Relaxed point defects in ScInY2N4 (P2/c)

Each is one defect in a periodic cell, named by the atoms that it adds and removes. Nearby atoms may have rearranged, and its site needn't be the most stable one. Unless it was free, the lattice is the bulk crystal's, which may come from another functional.

N in place of one In atom (In7N33Sc8Y16, charge -3, atomic moments summing to 0.8 μB), loosely relaxed in r2SCAN:
64
Lattice="-3.7893 6.7386 -5.5023 -3.7893 -6.7386 -5.5023 -11.5131 0 -0.0284" pbc="T T T"
Y -10.911 -0.808 -9.655
Y -16.75 -0.803 -9.611
Sc -13.85 0.808 -9.625
Sc -8.097 1.031 -9.563
N -9.951 -2.478 -8.254
N -12.886 -0.759 -8.279
N -15.665 0.819 -8.318
N -9.927 0.837 -8.279
N -12.917 2.521 -8.252
N -15.716 -2.478 -8.209
N -7.184 -0.785 -8.196
N -7.018 2.44 -8.225
In -14.658 -4.187 -6.985
In -9.033 2.613 -6.976
In -9.009 -4.231 -6.893
Y -11.86 -2.503 -6.916
Sc -8.984 -0.797 -6.865
Y -11.929 0.853 -6.859
Y -6.164 0.852 -6.865
In -14.852 2.511 -6.887
Y -6.224 4.218 -6.946
Y -6.088 -2.515 -6.752
Sc -14.817 -0.853 -6.828
Y -12.004 4.237 -6.835
N -5.162 -4.422 -5.683
N -13.728 -2.469 -5.676
N -5.101 -0.639 -5.588
N -13.913 -5.89 -5.517
N -8.149 -5.901 -5.458
N -10.926 -4.227 -5.5
N -8.118 -2.479 -5.533
N -10.894 -0.767 -5.542
N -13.898 0.808 -5.489
N -8.157 0.774 -5.474
N -5.206 2.537 -5.468
N -13.909 4.268 -5.496
N -8.112 4.258 -5.544
N -5.163 5.93 -5.544
N -10.959 5.993 -5.468
N -10.98 2.502 -5.444
N -5.15 -3.531 -4.691
Y -12.968 -4.16 -4.176
Y -13.004 -0.877 -4.164
Sc -10.005 0.794 -4.16
Y -7.12 2.513 -4.161
In -10.022 4.267 -4.166
Y -7.235 -4.17 -4.061
In -10.052 -2.47 -4.13
Y -7.023 -0.908 -4.106
Sc -4.267 0.747 -4.141
Y -12.924 2.527 -4.096
In -4.277 4.263 -4.115
N -11.881 0.788 -2.791
N -6.131 0.787 -2.781
N -9.047 2.497 -2.839
N -3.343 2.541 -2.773
N -11.952 -2.466 -2.746
N -9.155 -0.769 -2.742
N -3.393 -0.717 -2.693
N -6.353 -2.399 -2.499
Sc -5.251 -0.877 -1.444
Sc -11.078 -0.769 -1.376
Y -8.106 0.842 -1.39
Y -2.425 0.816 -1.41

Y in place of one N atom (In8N31Sc8Y17, charge +2), loosely relaxed in r2SCAN:
64
Lattice="-3.7893 6.7386 -5.5023 -3.7893 -6.7386 -5.5023 -11.5131 0 -0.0284" pbc="T T T"
Y -16.694 -0.827 -9.623
Y -10.904 -0.768 -9.552
Sc -8.029 0.86 -9.603
Sc -13.834 0.909 -9.548
N -7.062 2.573 -8.444
N -9.992 -2.504 -8.256
N -12.954 -0.752 -8.256
N -15.685 0.82 -8.275
N -12.875 2.497 -8.257
N -15.727 -2.484 -8.244
N -7.182 -0.754 -8.205
N -9.953 0.737 -8.204
Y -8.218 4.109 -7.452
In -14.786 -4.26 -7.015
Sc -14.801 -0.795 -6.984
In -9.06 -4.129 -6.857
Y -11.923 -2.514 -6.909
Y -6.216 -2.513 -6.906
Y -6.224 0.879 -6.865
In -14.717 2.451 -6.858
Sc -9.064 -0.935 -6.793
Y -11.998 0.796 -6.836
Y -11.926 4.21 -6.826
Y -5.672 4.228 -6.716
In -9.284 1.941 -6.477
N -13.795 -2.473 -5.659
N -5.173 -0.766 -5.564
N -13.915 -5.929 -5.491
N -10.948 -4.207 -5.479
N -5.218 -4.237 -5.511
N -8.106 -2.529 -5.513
N -10.943 -0.829 -5.506
N -13.956 0.766 -5.471
N -13.899 4.248 -5.507
N -10.935 6.048 -5.513
N -8.17 -5.878 -5.415
N -8.217 0.523 -5.359
N -11.098 2.375 -5.374
N -5.196 2.468 -5.427
N -5.12 5.995 -5.446
In -4.166 -2.51 -4.671
Y -12.863 -4.192 -4.153
In -9.961 4.268 -4.187
Y -7.129 -4.182 -4.057
In -10.011 -2.51 -4.109
Y -7.12 -0.851 -4.09
Y -12.94 -0.847 -4.118
Sc -4.255 0.832 -4.125
Y -12.933 2.527 -4.108
Y -7.179 2.486 -4.125
Sc -10.088 0.693 -4.028
In -4.239 4.259 -4.015
N -9.099 2.479 -2.836
N -11.86 -2.493 -2.729
N -6.338 -2.453 -2.714
N -9.163 -0.799 -2.653
N -3.385 -0.775 -2.716
N -11.91 0.745 -2.738
N -6.185 0.886 -2.749
N -3.371 2.496 -2.749
Sc -10.928 -0.747 -1.353
Y -8.21 0.909 -1.365
Y -2.389 0.834 -1.331
Sc -5.448 -0.324 -1.214

Y in place of one N atom (In8N31Sc8Y17, charge +4), relaxed in r2SCAN:
64
Lattice="-3.7893 6.7386 -5.5023 -3.7893 -6.7386 -5.5023 -11.5131 0 -0.0284" pbc="T T T"
Y -16.663 -0.888 -9.606
Sc -7.973 0.426 -9.648
Sc -13.909 0.788 -9.626
Y -10.932 -0.784 -9.531
N -15.68 0.781 -8.27
N -9.897 0.935 -8.268
N -15.689 -2.485 -8.192
N -9.992 -2.46 -8.185
N -7.174 -0.839 -8.187
N -12.927 -0.743 -8.213
N -12.979 2.508 -8.239
N -7.024 2.491 -8.082
Sc -14.756 -0.762 -7.017
In -14.792 -4.233 -6.872
In -9.095 -4.199 -6.868
Y -6.056 4.221 -6.861
Y -11.921 -2.521 -6.846
Y -6.16 -2.525 -6.833
Sc -9.054 -0.873 -6.77
Y -6.164 0.837 -6.82
Y -11.983 0.855 -6.826
In -14.802 2.503 -6.849
Y -11.982 4.214 -6.829
Y -9.147 2.442 -6.505
N -5.256 -4.277 -5.562
N -8.205 -6.006 -5.462
N -13.805 -2.469 -5.549
N -8.14 -2.468 -5.51
N -10.897 -0.782 -5.502
N -5.23 -0.722 -5.539
N -13.888 4.232 -5.499
N -5.192 5.898 -5.462
N -10.931 5.979 -5.505
N -13.95 -5.987 -5.433
N -10.97 -4.233 -5.423
N -13.946 0.775 -5.426
N -8.166 0.78 -5.37
N -11.041 2.444 -5.415
N -5.232 2.519 -5.394
In -3.876 -1.71 -4.376
Y -7.559 -4.252 -4.199
Y -12.933 -4.223 -4.114
In -10.095 -2.484 -4.087
Y -7.153 -0.873 -4.073
Y -12.736 -0.768 -4.095
Sc -4.243 1.061 -4.089
Y -12.88 2.55 -4.059
In -4.267 4.187 -4.069
In -9.956 4.277 -4.106
Sc -10.014 0.81 -3.983
Y -7.114 2.477 -3.965
In -4.949 -3.849 -3.603
N -11.968 -2.481 -2.683
N -9.168 -0.8 -2.679
N -11.867 0.796 -2.718
N -6.151 0.802 -2.717
N -9.073 2.464 -2.718
N -3.362 2.504 -2.728
N -6.224 -2.505 -2.569
N -3.38 -0.74 -2.61
Sc -10.972 -0.851 -1.363
Sc -5.332 -0.692 -1.391
Y -8.174 0.846 -1.311
Y -2.388 0.831 -1.326

Y in place of one N atom (In8N31Sc8Y17, charge +6), loosely relaxed in r2SCAN:
64
Lattice="-3.7893 6.7386 -5.5023 -3.7893 -6.7386 -5.5023 -11.5131 0 -0.0284" pbc="T T T"
Y -16.678 -0.873 -9.655
Sc -7.998 0.711 -9.716
Y -10.849 -0.805 -9.594
Sc -13.808 0.79 -9.636
In -13.971 -2.561 -8.762
N -9.986 0.678 -8.356
N -9.963 -2.499 -8.252
N -12.881 -0.802 -8.266
N -15.661 0.755 -8.305
N -12.908 2.452 -8.338
N -7.076 2.498 -8.31
N -7.19 -0.789 -8.236
N -15.892 -2.496 -8.13
In -8.855 1.977 -7.217
Y -12.235 4.206 -7.035
Y -5.991 4.21 -6.967
In -9.015 -4.134 -6.87
Sc -9.011 -0.941 -6.893
Y -11.934 0.842 -6.885
Y -6.102 0.809 -6.896
In -14.817 2.461 -6.93
Y -11.81 -2.53 -6.807
Y -6.192 -2.537 -6.849
In -14.898 -4.336 -6.691
Sc -14.864 -0.765 -6.744
Y -9.582 4.205 -5.862
N -13.863 -2.515 -5.595
N -13.903 4.229 -5.571
N -10.883 5.897 -5.601
N -5.155 5.93 -5.551
N -13.913 -5.992 -5.503
N -8.148 -5.994 -5.522
N -10.938 -4.272 -5.496
N -8.127 -2.493 -5.517
N -10.901 -0.769 -5.538
N -5.148 -0.776 -5.478
N -13.922 0.791 -5.496
N -8.141 0.794 -5.51
N -5.216 2.515 -5.495
N -10.933 2.582 -5.525
N -5.228 -4.259 -5.391
Y -12.866 -4.24 -4.17
In -10.048 -2.504 -4.181
Y -7.155 -0.858 -4.166
Y -12.873 -0.824 -4.171
Sc -4.199 0.923 -4.22
Y -7.158 -4.223 -4.138
In -4.236 -2.491 -4.108
Sc -10.013 0.84 -4.147
Y -12.906 2.55 -4.139
Y -7.025 2.461 -4.076
In -4.228 4.232 -4.147
N -6.163 0.881 -2.871
N -11.949 -2.492 -2.753
N -9.167 -0.761 -2.791
N -11.866 0.82 -2.791
N -9.008 2.478 -2.84
N -3.346 2.491 -2.792
N -3.392 -0.787 -2.716
N -6.118 -2.521 -2.55
Sc -5.171 -0.344 -1.664
Sc -11.026 -0.778 -1.43
Y -8.171 0.844 -1.392
Y -2.342 0.861 -1.383

Y in place of one N atom (In8N31Sc8Y17, charge +3, atomic moments summing to 0.8 μB), loosely relaxed in r2SCAN:
64
Lattice="-3.7893 6.7386 -5.5023 -3.7893 -6.7386 -5.5023 -11.5131 0 -0.0284" pbc="T T T"
Y -16.694 -0.829 -9.629
Y -10.916 -0.777 -9.563
Sc -8.033 0.846 -9.594
Sc -13.838 0.905 -9.562
N -12.949 -0.775 -8.265
N -15.678 0.81 -8.28
N -12.871 2.491 -8.263
N -7.056 2.54 -8.347
N -15.728 -2.489 -8.242
N -9.992 -2.492 -8.244
N -7.183 -0.767 -8.205
N -9.956 0.735 -8.228
Y -8.205 4.118 -7.439
In -14.791 -4.263 -6.997
Sc -14.81 -0.802 -6.985
Y -11.925 -2.517 -6.898
Y -6.213 -2.517 -6.911
Y -6.199 0.864 -6.868
In -14.712 2.448 -6.869
In -9.057 -4.121 -6.849
Sc -9.06 -0.944 -6.815
Y -12.024 0.783 -6.847
Y -11.927 4.213 -6.837
Y -5.64 4.226 -6.707
In -9.346 1.924 -6.519
N -13.804 -2.48 -5.637
N -5.171 -0.765 -5.564
N -13.916 -5.928 -5.485
N -10.95 -4.214 -5.47
N -5.208 -4.24 -5.499
N -8.107 -2.506 -5.516
N -10.927 -0.809 -5.508
N -13.957 0.761 -5.472
N -13.899 4.246 -5.518
N -10.919 6.027 -5.519
N -8.166 -5.878 -5.426
N -8.171 0.618 -5.382
N -11.107 2.394 -5.388
N -5.2 2.465 -5.417
N -5.119 6 -5.441
In -4.191 -2.496 -4.662
In -10.004 4.251 -4.161
Y -12.876 -4.189 -4.146
Y -7.136 -4.188 -4.068
In -10.014 -2.508 -4.111
Y -12.935 -0.85 -4.119
Y -7.132 -0.847 -4.096
Sc -4.25 0.841 -4.133
Y -12.942 2.525 -4.11
Y -7.164 2.484 -4.094
Sc -10.089 0.709 -4.023
In -4.234 4.256 -4.018
N -6.186 0.886 -2.751
N -9.099 2.492 -2.826
N -11.852 -2.494 -2.738
N -6.324 -2.457 -2.731
N -9.162 -0.782 -2.668
N -3.405 -0.788 -2.695
N -11.907 0.746 -2.745
N -3.37 2.491 -2.747
Sc -10.92 -0.744 -1.351
Y -8.211 0.911 -1.359
Y -2.377 0.842 -1.33
Sc -5.435 -0.314 -1.243

Y in place of one N atom (In8N31Sc8Y17, charge +1, atomic moments summing to 0.7 μB), loosely relaxed in r2SCAN:
64
Lattice="-3.7893 6.7386 -5.5023 -3.7893 -6.7386 -5.5023 -11.5131 0 -0.0284" pbc="T T T"
Y -16.687 -0.827 -9.623
Y -10.922 -0.788 -9.575
Sc -13.838 0.903 -9.553
Sc -8.035 0.85 -9.599
N -7.035 2.561 -8.417
N -9.998 -2.504 -8.263
N -15.693 0.83 -8.273
N -15.729 -2.486 -8.241
N -7.184 -0.76 -8.2
N -12.979 -0.719 -8.234
N -9.943 0.738 -8.217
N -12.868 2.507 -8.249
Y -8.187 4.121 -7.468
In -14.786 -4.263 -7.019
Sc -14.794 -0.783 -6.993
In -9.066 -4.137 -6.855
Y -11.931 -2.518 -6.921
Y -6.217 -2.518 -6.908
Y -6.224 0.879 -6.866
In -14.708 2.448 -6.858
Sc -9.07 -0.932 -6.797
Y -11.992 0.792 -6.841
Y -11.921 4.21 -6.815
Y -5.653 4.209 -6.709
In -9.289 1.959 -6.48
N -13.797 -2.476 -5.665
N -5.189 -0.763 -5.563
N -13.915 -5.925 -5.489
N -10.946 -4.189 -5.483
N -5.219 -4.24 -5.509
N -8.102 -2.531 -5.512
N -10.942 -0.838 -5.515
N -13.952 0.767 -5.468
N -13.897 4.245 -5.5
N -10.958 6.09 -5.497
N -8.181 -5.879 -5.409
N -8.228 0.532 -5.36
N -11.112 2.354 -5.374
N -5.171 2.465 -5.413
N -5.092 5.995 -5.445
In -4.173 -2.501 -4.684
Y -12.866 -4.192 -4.16
In -9.915 4.279 -4.218
Y -7.127 -4.185 -4.051
In -10.009 -2.506 -4.11
Y -12.939 -0.851 -4.12
Y -7.126 -0.846 -4.09
Sc -4.26 0.831 -4.122
Y -12.928 2.521 -4.101
Y -7.201 2.496 -4.134
Sc -10.087 0.701 -4.027
In -4.237 4.253 -4.016
N -9.114 2.442 -2.814
N -11.844 -2.486 -2.738
N -6.346 -2.433 -2.698
N -9.165 -0.803 -2.656
N -3.376 -0.767 -2.737
N -11.917 0.743 -2.734
N -6.183 0.887 -2.749
N -3.377 2.493 -2.742
Y -8.21 0.906 -1.365
Sc -10.928 -0.752 -1.344
Y -2.394 0.82 -1.328
Sc -5.464 -0.348 -1.213

Y in place of one N atom (In8N31Sc8Y17, charge +5, atomic moments summing to 0.5 μB), loosely relaxed in r2SCAN:
64
Lattice="-3.7893 6.7386 -5.5023 -3.7893 -6.7386 -5.5023 -11.5131 0 -0.0284" pbc="T T T"
Y -16.689 -0.881 -9.605
Sc -7.982 0.446 -9.646
Sc -13.9 0.775 -9.631
Y -10.916 -0.774 -9.518
N -15.675 0.777 -8.273
N -9.906 0.935 -8.255
N -15.726 -2.485 -8.17
N -9.994 -2.461 -8.194
N -12.932 -0.774 -8.232
N -7.181 -0.832 -8.19
N -12.969 2.497 -8.238
N -7.032 2.494 -8.077
Sc -14.771 -0.746 -7.009
In -9.089 -4.19 -6.867
In -14.795 2.509 -6.857
Y -6.029 4.225 -6.875
In -14.81 -4.252 -6.842
Y -11.918 -2.521 -6.849
Y -6.169 -2.527 -6.83
Sc -9.051 -0.882 -6.771
Y -6.164 0.835 -6.825
Y -11.987 0.854 -6.825
Y -11.974 4.213 -6.828
Y -9.141 2.411 -6.538
N -5.267 -4.289 -5.555
N -13.803 -2.479 -5.553
N -8.2 -6.021 -5.462
N -8.145 -2.472 -5.505
N -10.893 -0.774 -5.503
N -5.223 -0.718 -5.541
N -13.887 4.232 -5.501
N -10.901 5.938 -5.493
N -5.195 5.901 -5.456
N -13.944 -5.981 -5.439
N -10.968 -4.243 -5.434
N -13.944 0.769 -5.426
N -8.157 0.783 -5.369
N -11.018 2.477 -5.388
N -5.23 2.524 -5.402
In -3.851 -1.682 -4.385
Y -7.547 -4.264 -4.201
Y -12.923 -4.223 -4.115
In -10.084 -2.493 -4.09
Y -7.154 -0.883 -4.078
Y -12.717 -0.77 -4.095
Sc -4.24 1.07 -4.102
Y -12.903 2.542 -4.06
In -4.265 4.197 -4.073
Sc -10.009 0.807 -3.991
Y -7.084 2.459 -3.968
In -10.118 4.238 -3.989
In -4.933 -3.803 -3.62
N -9.081 2.504 -2.762
N -11.955 -2.482 -2.687
N -9.162 -0.791 -2.678
N -11.863 0.798 -2.717
N -6.157 0.81 -2.722
N -3.368 2.505 -2.73
N -6.206 -2.496 -2.552
N -3.385 -0.743 -2.602
Sc -10.963 -0.849 -1.365
Sc -5.328 -0.664 -1.429
Y -8.173 0.846 -1.313
Y -2.387 0.827 -1.329

Sc in place of one N atom (In8N31Sc9Y16, charge +2), loosely relaxed in r2SCAN:
64
Lattice="-3.7893 6.7386 -5.5023 -3.7893 -6.7386 -5.5023 -11.5131 0 -0.0284" pbc="T T T"
Sc -8.011 0.863 -9.718
Y -16.725 -0.793 -9.642
Y -10.878 -0.748 -9.584
Sc -13.822 0.961 -9.619
N -7.03 2.468 -8.541
N -15.688 0.839 -8.3
N -9.904 0.843 -8.329
N -12.87 2.534 -8.309
N -9.962 -2.459 -8.231
N -15.716 -2.425 -8.246
N -7.191 -0.75 -8.236
N -12.947 -0.581 -8.165
In -8.837 2.675 -7.438
In -14.794 -4.236 -6.966
Y -11.966 -2.523 -6.967
Y -6.155 -2.495 -6.91
Sc -9.028 -0.798 -6.85
Sc -14.815 -0.711 -6.912
Y -11.876 0.872 -6.864
Y -6.23 0.89 -6.874
In -14.788 2.51 -6.892
Y -11.886 4.194 -6.852
Y -6.096 4.193 -6.927
In -8.996 -4.198 -6.828
N -13.942 -5.977 -5.555
N -13.86 -2.48 -5.646
N -8.105 -2.479 -5.568
N -5.171 -0.728 -5.552
N -8.152 -5.979 -5.495
N -10.933 -4.211 -5.53
N -5.211 -4.219 -5.525
N -10.95 -0.858 -5.521
N -13.945 0.795 -5.468
N -11.131 2.438 -5.45
N -5.191 2.51 -5.477
N -13.868 4.248 -5.542
N -5.204 5.907 -5.54
N -10.955 6.083 -5.546
N -8.236 0.707 -5.41
Sc -9.275 2.531 -4.923
In -4.235 -2.43 -4.318
Y -12.871 -4.199 -4.205
Y -7.164 -4.166 -4.184
Y -12.959 -0.88 -4.18
Y -7.156 -0.845 -4.153
Sc -4.202 0.811 -4.174
In -10.034 -2.576 -4.149
Y -12.907 2.537 -4.112
In -4.226 4.28 -4.111
Sc -10.161 0.383 -3.956
Y -6.828 2.489 -3.956
In -10.067 4.794 -4.03
N -6.221 -2.439 -2.825
N -11.921 0.712 -2.77
N -9.066 2.354 -2.835
N -3.365 2.505 -2.78
N -11.983 -2.515 -2.735
N -9.169 -0.898 -2.689
N -3.419 -0.824 -2.731
N -6.097 0.777 -2.75
Sc -5.289 -0.703 -1.45
Y -8.177 0.835 -1.384
Y -2.381 0.839 -1.389
Sc -11.033 -0.891 -1.322

Sc in place of one N atom (In8N31Sc9Y16, charge +4), relaxed in r2SCAN:
64
Lattice="-3.7893 6.7386 -5.5023 -3.7893 -6.7386 -5.5023 -11.5131 0 -0.0284" pbc="T T T"
Y -16.702 -0.826 -9.632
Y -10.924 -0.783 -9.569
Sc -8.054 0.81 -9.611
Sc -13.842 0.908 -9.568
N -12.94 -0.783 -8.264
N -15.684 0.813 -8.276
N -12.859 2.497 -8.266
N -15.736 -2.49 -8.229
N -9.991 -2.486 -8.229
N -7.183 -0.767 -8.206
N -9.96 0.734 -8.242
N -7.14 2.564 -8.238
Sc -8.172 4.161 -7.593
In -14.793 -4.28 -6.988
Sc -14.807 -0.791 -6.973
Y -11.932 -2.525 -6.887
Y -6.224 -2.522 -6.928
Y -6.191 0.855 -6.859
In -14.71 2.46 -6.874
In -9.057 -4.134 -6.838
Sc -9.065 -0.932 -6.828
Y -12.01 0.799 -6.846
Y -11.912 4.219 -6.832
Y -5.685 4.214 -6.701
In -9.29 2.018 -6.615
N -13.811 -2.491 -5.614
N -5.168 -0.76 -5.556
N -13.929 -5.925 -5.475
N -5.212 -4.257 -5.503
N -8.104 -2.493 -5.511
N -10.92 -0.799 -5.508
N -13.947 0.758 -5.462
N -13.881 4.243 -5.524
N -10.903 6.009 -5.507
N -8.162 -5.892 -5.432
N -10.97 -4.221 -5.444
N -8.147 0.701 -5.399
N -11.043 2.438 -5.407
N -5.183 2.46 -5.398
N -5.13 5.988 -5.44
In -4.22 -2.507 -4.677
Sc -4.257 0.863 -4.153
Y -12.901 -4.187 -4.13
Y -7.141 -4.189 -4.085
In -10.019 -2.505 -4.105
Y -12.917 -0.856 -4.119
Y -7.133 -0.851 -4.101
Sc -10.072 0.736 -4.056
Y -12.928 2.524 -4.119
Y -7.141 2.482 -4.071
In -10.072 4.25 -4.101
In -4.228 4.248 -4.027
N -11.902 0.747 -2.763
N -9.094 2.504 -2.829
N -3.358 2.475 -2.753
N -11.87 -2.496 -2.721
N -6.241 -2.485 -2.693
N -9.147 -0.775 -2.682
N -6.185 0.871 -2.741
N -3.436 -0.861 -2.612
Sc -10.918 -0.765 -1.374
Sc -5.42 -0.358 -1.258
Y -2.371 0.845 -1.339
Y -8.207 0.903 -1.35

Sc in place of one N atom (In8N31Sc9Y16, charge +6), loosely relaxed in r2SCAN:
64
Lattice="-3.7893 6.7386 -5.5023 -3.7893 -6.7386 -5.5023 -11.5131 0 -0.0284" pbc="T T T"
Sc -8.011 0.738 -9.7
Y -16.697 -0.876 -9.644
Y -10.868 -0.803 -9.59
Sc -13.805 0.813 -9.614
N -9.98 -2.504 -8.251
N -15.664 0.748 -8.306
N -9.978 0.681 -8.346
N -12.913 2.445 -8.334
N -7.109 2.496 -8.271
N -12.895 -0.796 -8.227
N -7.175 -0.801 -8.232
N -15.817 -2.507 -8.14
In -8.869 1.949 -7.121
Y -12.284 4.202 -7.051
In -9.017 -4.126 -6.872
Sc -9.015 -0.969 -6.887
Y -11.931 0.832 -6.878
Y -6.096 0.794 -6.88
In -14.833 2.444 -6.915
Y -6.005 4.207 -6.946
In -14.851 -4.286 -6.753
Y -11.872 -2.536 -6.828
Y -6.159 -2.541 -6.849
Sc -14.83 -0.814 -6.785
Sc -9.687 4.201 -6.105
N -10.833 2.64 -5.56
N -13.904 4.225 -5.557
N -10.792 5.822 -5.585
N -13.912 -5.99 -5.495
N -8.138 -5.953 -5.507
N -10.954 -4.279 -5.487
N -13.856 -2.511 -5.55
N -8.12 -2.5 -5.524
N -10.905 -0.775 -5.532
N -5.133 -0.787 -5.477
N -8.13 0.748 -5.48
N -13.911 0.794 -5.493
N -5.228 2.504 -5.477
N -5.159 5.934 -5.54
N -5.207 -4.254 -5.397
Y -12.882 -4.242 -4.159
In -10.065 -2.515 -4.197
Y -7.14 -0.866 -4.155
Y -12.88 -0.83 -4.164
Sc -4.201 0.908 -4.22
Y -7.142 -4.218 -4.132
In -4.229 -2.497 -4.106
Sc -10.007 0.804 -4.122
Y -12.908 2.541 -4.136
Y -7.062 2.46 -4.074
In -4.238 4.229 -4.139
In -10.155 4.212 -3.53
N -9.174 -0.758 -2.781
N -11.864 0.814 -2.797
N -6.168 0.891 -2.85
N -9.052 2.481 -2.794
N -3.326 2.492 -2.798
N -11.954 -2.5 -2.733
N -3.404 -0.794 -2.69
N -6.169 -2.491 -2.595
Sc -5.168 -0.314 -1.618
Sc -11.042 -0.767 -1.412
Y -8.172 0.84 -1.376
Y -2.33 0.871 -1.375

Sc in place of one N atom (In8N31Sc9Y16, charge +3, atomic moments summing to 0.7 μB), loosely relaxed in r2SCAN:
64
Lattice="-3.7893 6.7386 -5.5023 -3.7893 -6.7386 -5.5023 -11.5131 0 -0.0284" pbc="T T T"
Y -16.699 -0.828 -9.628
Y -10.913 -0.774 -9.561
Sc -8.04 0.841 -9.605
Sc -13.828 0.903 -9.57
N -12.943 -0.774 -8.265
N -15.682 0.818 -8.281
N -12.859 2.499 -8.263
N -7.096 2.591 -8.346
N -15.732 -2.486 -8.234
N -9.992 -2.493 -8.244
N -7.183 -0.757 -8.21
N -9.954 0.742 -8.218
Sc -8.199 4.095 -7.549
In -14.795 -4.268 -6.985
Sc -14.808 -0.79 -6.975
Y -11.926 -2.518 -6.896
Y -6.217 -2.516 -6.916
Y -6.203 0.872 -6.869
In -14.719 2.465 -6.869
In -9.054 -4.137 -6.845
Sc -9.062 -0.915 -6.81
Y -12.004 0.799 -6.841
Y -11.905 4.215 -6.827
Y -5.703 4.229 -6.72
In -9.292 2.017 -6.531
N -13.808 -2.479 -5.635
N -5.174 -0.755 -5.566
N -13.919 -5.927 -5.483
N -10.953 -4.217 -5.463
N -5.213 -4.242 -5.506
N -8.102 -2.507 -5.511
N -10.93 -0.811 -5.504
N -13.955 0.761 -5.464
N -13.883 4.246 -5.519
N -10.908 6.015 -5.511
N -8.158 -5.892 -5.433
N -8.173 0.626 -5.383
N -11.087 2.407 -5.383
N -5.196 2.469 -5.416
N -5.126 5.991 -5.445
In -4.197 -2.491 -4.639
Y -12.879 -4.185 -4.145
Y -7.124 -4.184 -4.068
In -10.011 -2.507 -4.108
Y -12.933 -0.855 -4.116
Y -7.127 -0.851 -4.099
Sc -4.264 0.85 -4.142
Y -12.939 2.525 -4.11
Y -7.156 2.484 -4.088
In -10.043 4.252 -4.124
Sc -10.083 0.715 -4.041
In -4.237 4.255 -4.027
N -6.18 0.872 -2.75
N -9.098 2.493 -2.83
N -3.369 2.481 -2.75
N -11.866 -2.494 -2.722
N -6.243 -2.45 -2.707
N -3.437 -0.867 -2.657
N -9.151 -0.788 -2.668
N -11.909 0.742 -2.749
Sc -10.922 -0.764 -1.363
Y -8.197 0.9 -1.357
Sc -5.412 -0.378 -1.259
Y -2.379 0.84 -1.334

Sc in place of one N atom (In8N31Sc9Y16, charge +5, atomic moments summing to 0.6 μB), loosely relaxed in r2SCAN:
64
Lattice="-3.7893 6.7386 -5.5023 -3.7893 -6.7386 -5.5023 -11.5131 0 -0.0284" pbc="T T T"
Y -16.709 -0.834 -9.626
Y -10.936 -0.8 -9.582
Sc -8.067 0.781 -9.64
Sc -13.852 0.905 -9.572
N -12.949 -0.795 -8.263
N -9.984 0.695 -8.294
N -15.686 0.809 -8.274
N -12.854 2.494 -8.277
N -15.743 -2.49 -8.221
N -9.996 -2.488 -8.231
N -7.183 -0.77 -8.207
N -7.211 2.62 -8.133
Sc -8.223 4.199 -7.386
In -14.81 -4.275 -6.942
Y -11.953 -2.53 -6.88
Y -6.197 -2.534 -6.916
Sc -14.823 -0.804 -6.933
Y -12.019 0.794 -6.868
Y -6.183 0.849 -6.86
In -14.693 2.459 -6.881
Y -11.894 4.228 -6.853
In -9.053 -4.107 -6.847
Sc -9.067 -0.978 -6.849
In -9.277 1.921 -6.739
Y -5.646 4.208 -6.727
N -13.85 -2.504 -5.573
N -13.927 -5.929 -5.465
N -8.158 -5.879 -5.452
N -5.2 -4.261 -5.485
N -8.108 -2.487 -5.52
N -10.926 -0.794 -5.515
N -5.159 -0.765 -5.54
N -13.93 0.765 -5.459
N -10.951 2.477 -5.45
N -13.856 4.243 -5.543
N -10.876 5.988 -5.518
N -10.988 -4.226 -5.439
N -8.141 0.723 -5.421
N -5.174 2.461 -5.402
N -5.129 5.985 -5.448
In -4.252 -2.507 -4.539
Sc -4.248 0.876 -4.176
Y -12.906 -4.194 -4.121
Y -7.144 -4.192 -4.104
In -10.019 -2.504 -4.114
Y -12.906 -0.86 -4.124
Y -7.142 -0.847 -4.114
Sc -10.057 0.754 -4.075
Y -12.906 2.53 -4.126
Y -7.125 2.483 -4.064
In -4.209 4.24 -4.036
In -10.127 4.255 -4.039
N -11.893 0.754 -2.777
N -6.199 0.902 -2.759
N -9.101 2.519 -2.835
N -3.339 2.47 -2.766
N -11.852 -2.498 -2.729
N -6.204 -2.477 -2.717
N -9.141 -0.764 -2.698
N -3.473 -0.898 -2.591
Sc -10.906 -0.764 -1.388
Y -2.366 0.842 -1.353
Y -8.219 0.913 -1.356
Sc -5.432 -0.279 -1.302
